Relaxed structures: Fm-3m GdSb(100) on Fm-3m Cu(100)

4 cells of GdSb(100) on 13 of Cu(100), with [01-1] along [015]; the film is strained by +3.3% and +3.3% in the plane and −0.9% along its normal. The learned potential PET-MAD placed the film on the substrate, for up to three pairs of terminations. DFT then relaxed up to 6 Å on each side of the interface, with the rest of the substrate held and the rest of the film rigid, and the same atoms of each slab alone.

The interface (91 Cu, 16 Gd and 16 Sb atoms), relaxed in r2SCAN+rVV10:
123
Lattice="-7.5718 -5.0479 0 5.0479 -7.5718 0 0 0 35.84" pbc="T T F"
Cu -2.524 -10.097 6.835
Cu 0 -10.097 6.835
Cu -5.048 -7.573 6.835
Cu -2.524 -7.573 6.835
Cu 0 -7.573 6.835
Cu 2.524 -7.573 6.835
Cu -5.048 -5.049 6.835
Cu -2.524 -5.049 6.835
Cu 0 -5.049 6.835
Cu 2.524 -5.049 6.835
Cu -2.524 -2.525 6.835
Cu 0 -2.525 6.835
Cu 0 -0.001 6.835
Cu -1.263 -11.359 8.553
Cu -3.787 -8.835 8.553
Cu -1.263 -8.835 8.553
Cu 1.261 -8.835 8.553
Cu -6.31 -6.311 8.553
Cu -3.787 -6.311 8.553
Cu -1.263 -6.311 8.553
Cu 1.261 -6.311 8.553
Cu 3.785 -6.311 8.553
Cu -3.787 -3.787 8.553
Cu -1.263 -3.787 8.553
Cu 1.261 -3.787 8.553
Cu -1.263 -1.263 8.553
Cu -2.523 -10.095 10.331
Cu 0.001 -10.095 10.331
Cu -5.047 -7.571 10.331
Cu -2.523 -7.571 10.331
Cu 0.001 -7.571 10.331
Cu 2.525 -7.571 10.331
Cu -7.571 -5.047 10.331
Cu -5.047 -5.047 10.331
Cu -2.523 -5.047 10.331
Cu 0.001 -5.047 10.331
Cu 2.525 -5.047 10.331
Cu -2.523 -2.523 10.331
Cu 0.001 -2.523 10.331
Cu -1.262 -11.358 12.085
Cu -3.786 -8.834 12.085
Cu -1.262 -8.834 12.085
Cu 1.262 -8.834 12.085
Cu -6.31 -6.31 12.085
Cu -3.786 -6.31 12.085
Cu -1.262 -6.31 12.085
Cu 1.262 -6.31 12.085
Cu 3.786 -6.31 12.085
Cu -3.786 -3.786 12.085
Cu -1.262 -3.786 12.085
Cu 1.262 -3.786 12.085
Cu -1.262 -1.262 12.085
Cu -5.027 -7.586 13.849
Cu 5.04 -7.572 13.841
Cu -2.531 -10.072 13.857
Cu 0.012 -10.071 13.851
Cu -2.51 -7.556 13.872
Cu -0.012 -7.559 13.878
Cu 2.496 -7.578 13.861
Cu -2.504 -5.056 13.87
Cu -0.01 -5.066 13.876
Cu -5.023 -5.04 13.855
Cu 2.501 -5.041 13.854
Cu 0.004 -2.552 13.859
Cu -2.534 -2.543 13.854
Cu -6.272 -6.328 15.546
Cu -1.246 -11.312 15.552
Cu -1.259 -8.788 15.643
Cu -3.742 -6.305 15.628
Cu 3.73 -6.289 15.57
Cu -1.287 -1.31 15.566
Cu -3.773 -8.831 15.653
Cu 1.253 -8.822 15.677
Cu 1.219 -6.314 15.661
Cu -3.77 -3.789 15.65
Cu -1.254 -3.827 15.652
Cu 1.254 -3.808 15.663
Cu -1.259 -6.306 15.798
Cu 5.041 -7.57 17.099
Cu -5.017 -7.531 17.325
Cu -2.557 -10.186 17.395
Cu -0.031 -10.084 17.353
Cu 2.608 -7.634 17.42
Cu 2.509 -5.077 17.407
Cu -5.15 -5.006 17.383
Cu -2.475 -2.556 17.398
Cu 0.079 -2.429 17.403
Cu -2.517 -7.633 17.535
Cu -2.616 -5.065 17.522
Cu 0.05 -7.56 17.576
Cu -0.019 -4.971 17.564
Sb -1.918 -9.269 19.718
Sb 1.746 -6.696 19.672
Sb -0.794 -3.076 19.724
Gd -2.587 -12.478 19.779
Sb -4.437 -5.563 19.77
Gd 1.18 -9.933 19.918
Gd -5.148 -8.648 19.909
Gd -1.364 -6.18 19.999
Sb -2.616 -12.462 22.872
Sb 1.177 -9.926 22.937
Gd -1.985 -9.322 22.879
Sb -5.139 -8.675 22.932
Gd 1.817 -6.777 22.873
Gd -4.516 -5.513 22.887
Gd -0.718 -2.989 22.88
Sb -1.347 -6.158 22.981
Gd -2.611 -12.463 26.02
Gd 1.175 -9.939 26.02
Sb -1.983 -9.307 25.953
Gd -5.135 -8.677 26.02
Sb 1.802 -6.783 25.953
Gd -1.349 -6.153 26.02
Sb -4.507 -5.521 25.953
Sb -0.721 -2.997 25.953
Gd -1.987 -9.309 28.915
Gd 1.799 -6.785 28.915
Gd -4.511 -5.523 28.915
Gd -0.725 -2.999 28.915
Sb -2.615 -12.464 29.134
Sb 1.171 -9.94 29.134
Sb -5.139 -8.678 29.134
Sb -1.353 -6.154 29.134

The strained slab of Fm-3m GdSb(100) alone (16 Gd and 16 Sb atoms), relaxed in r2SCAN+rVV10:
32
Lattice="-7.5718 -5.0479 0 5.0479 -7.5718 0 0 0 22.4" pbc="T T F"
Sb -1.985 -9.304 6.47
Sb 1.801 -6.78 6.47
Sb -4.509 -5.518 6.47
Sb -0.723 -2.994 6.47
Gd -2.616 -12.459 6.677
Gd 1.17 -9.935 6.677
Gd -5.14 -8.673 6.677
Gd -1.354 -6.149 6.677
Gd -1.986 -9.306 9.602
Gd 1.8 -6.782 9.602
Gd -4.51 -5.52 9.602
Gd -0.724 -2.996 9.602
Sb -2.617 -12.46 9.68
Sb 1.169 -9.936 9.68
Sb -5.141 -8.674 9.68
Sb -1.355 -6.15 9.68
Sb -1.988 -9.307 12.699
Sb 1.798 -6.783 12.699
Sb -4.512 -5.521 12.699
Sb -0.726 -2.997 12.699
Gd -2.616 -12.463 12.767
Gd 1.17 -9.939 12.767
Gd -5.14 -8.677 12.767
Gd -1.354 -6.153 12.767
Gd -1.992 -9.309 15.661
Gd 1.794 -6.785 15.661
Gd -4.516 -5.523 15.661
Gd -0.73 -2.999 15.661
Sb -2.62 -12.464 15.88
Sb 1.166 -9.94 15.88
Sb -5.144 -8.678 15.88
Sb -1.358 -6.154 15.88
